Relaxed crystal structures

HfP2Se7 (Fmmm), relaxed in r2SCAN+rVV10:
{"group": "Fmmm", "cell": {"a": 5.424, "b": 11.377, "c": 17.153}, "sites": [["Hf", "4a", 0, 0, 0], ["P", "8i", 0, 0, 0.1805], ["Se", "4b", 0, 0, 0.5], ["Se", "8i", 0, 0, 0.3094], ["Se", "16m", 0, 0.1625, 0.1126]]}

HfP2Se7 (C2), relaxed in r2SCAN+rVV10:
{"group": "C2", "cell": {"a": 9.14, "b": 10.175, "c": 6.611, "beta": 97.57}, "sites": [["Hf", "2a", 0, 0, 0], ["Se", "2a", 0, 0.4993, 0], ["P", "4c", 0.1913, 0.3576, 0.0856], ["Se", "4c", 0.1322, 0.1845, 0.2544], ["Se", "4c", 0.3342, 0.484, 0.2974], ["Se", "4c", 0.3074, 0.3232, 0.8214]]}

HfP2Se7 (C2/c), relaxed in r2SCAN+rVV10:
{"group": "C2/c", "cell": {"a": 9.124, "b": 10.144, "c": 12.926, "beta": 109.65}, "sites": [["Hf", "4e", 0, 0.1609, 0.25], ["Se", "4e", 0, 0.6634, 0.25], ["P", "8f", 0.2061, 0.5213, 0.2982], ["Se", "8f", 0.1687, 0.3473, 0.3875], ["Se", "8f", 0.3843, 0.6471, 0.4125], ["Se", "8f", 0.2795, 0.4831, 0.1565]]}

HfP2Se7 (Fdd2), relaxed in r2SCAN+rVV10:
{"group": "Fdd2", "cell": {"a": 16.761, "b": 7.323, "c": 19.713}, "sites": [["Hf", "8a", 0, 0, 0], ["Se", "8a", 0, 0, 0.2586], ["P", "16b", 0.0714, 0.168, 0.1822], ["Se", "16b", -0.0064, 0.2531, 0.097], ["Se", "16b", 0.1079, 0.4102, 0.2386], ["Se", "16b", 0.1831, 0.0135, 0.1654]]}

HfP2Se6 (R3), relaxed in r2SCAN+rVV10:
{"group": "R3", "cell": {"a": 6.446, "c": 20.141}, "sites": [["Hf", "3a", 0, 0, 0], ["P", "3a", 0, 0, 0.3871], ["P", "3a", 0, 0, 0.2774], ["Se", "9b", 0.3058, 0.3275, 0.085], ["Se", "9b", 0.3002, -0.024, 0.9135]]}

HfSe6(P2Se6) (P1), relaxed in r2SCAN+rVV10:
{"group": "P1", "cell": {"a": 6.443, "b": 6.474, "c": 12.576, "alpha": 95.08, "beta": 97.25, "gamma": 119.85}, "sites": [["Hf", "1a", 0, 0, 0], ["P", "1a", 0.3718, 0.7, 0.0898], ["P", "1a", 0.291, 0.6299, 0.91], ["Se", "1a", 0.3599, 0.379, 0.1409], ["Se", "1a", 0.7366, 0.0247, 0.1428], ["Se", "1a", 0.0874, 0.7557, 0.1411], ["Se", "1a", 0.2327, 0.9144, 0.8569], ["Se", "1a", 0.9599, 0.2699, 0.8604], ["Se", "1a", 0.612, 0.6448, 0.8593], ["Se", "1a", 0.3233, 0.5698, 0.5914], ["Se", "1a", 0.1915, 0.1637, 0.6045], ["Se", "1a", 0.5509, 0.1621, 0.5952], ["Se", "1a", 0.5541, 0.137, 0.4079], ["Se", "1a", 0.8283, 0.5416, 0.3974], ["Se", "1a", 0.1912, 0.5385, 0.4046]]}

HfP2Se7 (P1), relaxed in r2SCAN+rVV10:
{"group": "P1", "cell": {"a": 6.446, "b": 6.452, "c": 45.901, "alpha": 87.34, "beta": 92.02, "gamma": 119.97}, "sites": [["Hf", "1a", 0, 0, 0], ["Hf", "1a", 0.6824, 0.2935, 0.1464], ["Hf", "1a", 0.3652, 0.5865, 0.2928], ["Hf", "1a", 0.0477, 0.8793, 0.4392], ["Hf", "1a", 0.7302, 0.1722, 0.5856], ["Hf", "1a", 0.4126, 0.4647, 0.7319], ["P", "1a", 0.3346, 0.6598, 0.0236], ["P", "1a", 0.3275, 0.6723, 0.9755], ["P", "1a", 0.0183, 0.9534, 0.17], ["P", "1a", 0.0128, 0.9666, 0.1218], ["P", "1a", 0.701, 0.2464, 0.3164], ["P", "1a", 0.6956, 0.2596, 0.2683], ["P", "1a", 0.3835, 0.5392, 0.4628], ["P", "1a", 0.3781, 0.5524, 0.4147], ["P", "1a", 0.066, 0.8321, 0.6093], ["P", "1a", 0.0606, 0.8453, 0.5611], ["P", "1a", 0.7494, 0.1243, 0.7559], ["P", "1a", 0.744, 0.1383, 0.7077], ["Se", "1a", 0.309, 0.317, 0.0373], ["Se", "1a", 0.6756, 0.9671, 0.0373], ["Se", "1a", 0.0251, 0.6844, 0.0374], ["Se", "1a", 0.2906, 0.9821, 0.9614], ["Se", "1a", 0.0166, 0.3335, 0.9622], ["Se", "1a", 0.6696, 0.7104, 0.9621], ["Se", "1a", 0.9921, 0.6107, 0.1837], ["Se", "1a", 0.3589, 0.2609, 0.1837], ["Se", "1a", 0.7084, 0.9777, 0.1837], ["Se", "1a", 0.9779, 0.2792, 0.1084], ["Se", "1a", 0.7023, 0.628, 0.1084], ["Se", "1a", 0.354, 0.0039, 0.1084], ["Se", "1a", 0.6749, 0.9037, 0.3302], ["Se", "1a", 0.0416, 0.5539, 0.3302], ["Se", "1a", 0.3911, 0.2706, 0.3302], ["Se", "1a", 0.6606, 0.5722, 0.2548], ["Se", "1a", 0.3851, 0.921, 0.2548], ["Se", "1a", 0.0368, 0.2969, 0.2548], ["Se", "1a", 0.3574, 0.1965, 0.4766], ["Se", "1a", 0.7241, 0.8467, 0.4766], ["Se", "1a", 0.0736, 0.5634, 0.4766], ["Se", "1a", 0.3431, 0.865, 0.4012], ["Se", "1a", 0.0676, 0.2138, 0.4012], ["Se", "1a", 0.7193, 0.5897, 0.4012], ["Se", "1a", 0.0399, 0.4894, 0.623], ["Se", "1a", 0.4067, 0.1396, 0.623], ["Se", "1a", 0.7561, 0.8563, 0.623], ["Se", "1a", 0.0257, 0.1579, 0.5476], ["Se", "1a", 0.7501, 0.5067, 0.5476], ["Se", "1a", 0.4018, 0.8826, 0.5476], ["Se", "1a", 0.7163, 0.7788, 0.7696], ["Se", "1a", 0.0923, 0.4259, 0.7702], ["Se", "1a", 0.4424, 0.1538, 0.7695], ["Se", "1a", 0.7103, 0.4515, 0.6942], ["Se", "1a", 0.4326, 0.8005, 0.6942], ["Se", "1a", 0.0839, 0.1742, 0.694], ["Se", "1a", 0.4928, 0.7639, 0.8903], ["Se", "1a", 0.3557, 0.35, 0.8937], ["Se", "1a", 0.72, 0.3552, 0.8913], ["Se", "1a", 0.7999, 0.4166, 0.8411], ["Se", "1a", 0.0798, 0.8279, 0.8382], ["Se", "1a", 0.4387, 0.8196, 0.8403]]}

HfP2Se6 (P-31c), relaxed in r2SCAN+rVV10:
{"group": "P-31c", "cell": {"a": 6.442, "c": 13.573}, "sites": [["Hf", "2d", "2/3", "1/3", 0.25], ["P", "4e", 0, 0, 0.3315], ["Se", "12i", 0.9693, 0.6588, 0.3774]]}

HfP2Se6 (P42/m), relaxed in r2SCAN+rVV10:
{"group": "P4_2/m", "cell": {"a": 6.943, "c": 10.031}, "sites": [["Hf", "2e", 0, 0, 0.25], ["P", "4j", 0.3478, 0.0551, 0], ["Se", "4j", 0.154, 0.8067, 0], ["Se", "8k", 0.309, 0.2159, 0.1839]]}

HfP2Se7 (P1), relaxed in r2SCAN+rVV10:
{"group": "P1", "cell": {"a": 6.478, "b": 6.6, "c": 7.158, "alpha": 97.33, "beta": 107.6, "gamma": 65.07}, "sites": [["Hf", "1a", 0, 0, 0], ["P", "1a", 0.6853, 0.6685, 0.1587], ["P", "1a", 0.6075, 0.6352, 0.8315], ["Se", "1a", 1.0016, 0.3423, 0.2945], ["Se", "1a", 0.2137, 0.2577, 0.0623], ["Se", "1a", 0.6136, 0.2973, 0.7521], ["Se", "1a", 0.7978, 0.9452, 0.2528], ["Se", "1a", 0.3861, 0.6903, 0.2493], ["Se", "1a", 0.2503, 0.896, 0.7187], ["Se", "1a", 0.8679, 0.7107, 0.7417]]}

HfP2Se6 (C2), relaxed in r2SCAN+rVV10:
{"group": "C2", "cell": {"a": 6.456, "b": 11.193, "c": 7.085, "beta": 106.7}, "sites": [["Hf", "2a", 0, 0, 0], ["P", "4c", 0.0509, 0.3323, 0.1628], ["Se", "4c", 0.2162, 0.1619, 0.2585], ["Se", "4c", 0.2333, 0.9866, 0.7459], ["Se", "4c", 0.2455, 0.3493, 0.7462]]}

HfP2Se7 (C2/m), relaxed in r2SCAN+rVV10:
{"group": "C2/m", "cell": {"a": 14.038, "b": 11.515, "c": 6.505, "beta": 95.73}, "sites": [["Hf", "4g", 0, 0.1512, 0], ["P", "8j", 0.0791, 0.3364, 0.5342], ["Se", "4i", 0.0536, 0, 0.7145], ["Se", "4i", 0.1577, 0, 0.018], ["Se", "4i", 0.3681, 0, 0.6131], ["Se", "8j", 0.1166, 0.3208, 0.8655], ["Se", "8j", 0.1357, 0.2093, 0.3275]]}
